Relaxed crystal structures

VSn2 (Fddd), relaxed in r2SCAN:
{"group": "Fddd", "origin": 2, "cell": {"a": 5.513, "b": 9.616, "c": 18.751}, "sites": [["V", "16g", 0.125, 0.125, 0.2521], ["Sn", "16f", 0.125, 0.2904, 0.125], ["Sn", "16g", 0.125, 0.125, 0.5421]]}
